Crystal record: MgCrMn2B4 (Pmmm)

This crystal was modelled from MgCrFe2B4 (Pmmm; itself a constructed crystal) by replacing Fe by Mn.

The geometry is from PBEsol (VASP, 520 eV cutoff) under symmetry constraints. Single-point runs followed with r2SCAN (GPAW). Values from the hybrid HSE06 (our DFT code) and the machine-learned potential SevenNet-0 follow a separate relaxation.

Computing times, on virtual CPUs of a shared AMD EPYC server
Method | k-points | One run
PBEsol (VASP) | 12×12×4 | not given
r2SCAN (GPAW) | 12×12×4 | not given
HISS (our DFT code) | 10×10×3 | 3.6 min on 2 CPUs
HSE06 (our DFT code) | 10×10×3 | 1.8 min on 2 CPUs
SevenNet-0 | n/a | under 1 s on 1 CPU
PBEsol+DMFT (w2dynamics) | 14×14×6 | not given
One run is the wall time to compute the 8-atom cell from scratch, at fixed geometry with those k-points, plus any analysis of its bands, orbitals and charges, which differs between methods. DMFT's k-points and times are for primitive cells, which can have fewer atoms, and one run covers its bands and all the iterations of its loop.

The properties listed below are for a state with no moment on Cr or Mn. The formation energy's elemental references include antiferromagnetic fcc Mn. HSE06 tends to make a metal's bands too wide and its moments too large, so a GGA is often nearer to measurement. The density of states is a broadened average over interpolated bands, and can be 20% or more from the value at the Fermi level itself.

data_MgCrMn2B4
_symmetry_space_group_name_H-M 'Pmmm'
_symmetry_Int_Tables_number 47
_cell_length_a 2.849
_cell_length_b 2.888
_cell_length_c 8.638
_cell_angle_alpha 90
_cell_angle_beta 90
_cell_angle_gamma 90
loop_
_atom_site_label
_atom_site_fract_x
_atom_site_fract_y
_atom_site_fract_z
B1 0 0 0.2855
B2 0 0.5 0.3997
Mg1 0 0 0
Cr1 0.5 0 0.5
Mn1 0.5 0.5 0.2297

Formation energy (eV/atom): PBEsol gives −0.414, HSE06 gives 0.199, SevenNet-0 gives −0.434
Volume per atom (Å³): PBEsol gives 8.89, HSE06 gives 8.82, SevenNet-0 gives 8.83
Bulk modulus (GPa): SevenNet-0 gives 233
Density of states at E_F (states/eV per atom): PBEsol gives 0.45, HSE06 gives 0.18, r2SCAN gives 0.34
Shear modulus (GPa): SevenNet-0 gives 94
Debye temperature from elasticity (K): SevenNet-0 gives 674
Highest phonon at Γ (cm⁻¹): SevenNet-0 gives 924

It has no band gap in PBEsol, and the states at the Fermi level are mainly Mn d and Cr d. It has none in HISS or HSE06 either. Dynamical mean-field theory (PBEsol+DMFT in w2dynamics; U = 4.5 eV and J = 0.7 eV on Cr d; U = 6 eV and J = 0.76 eV on Mn d) describes the paramagnet at 600 K. Such results depend on U and J. The paramagnet is a Fermi liquid. It has a mass enhancement of 1.5 and no large unscreened d moment.

At 0 K, PBEsol in our DFT code finds no imaginary vibration at the zone centre.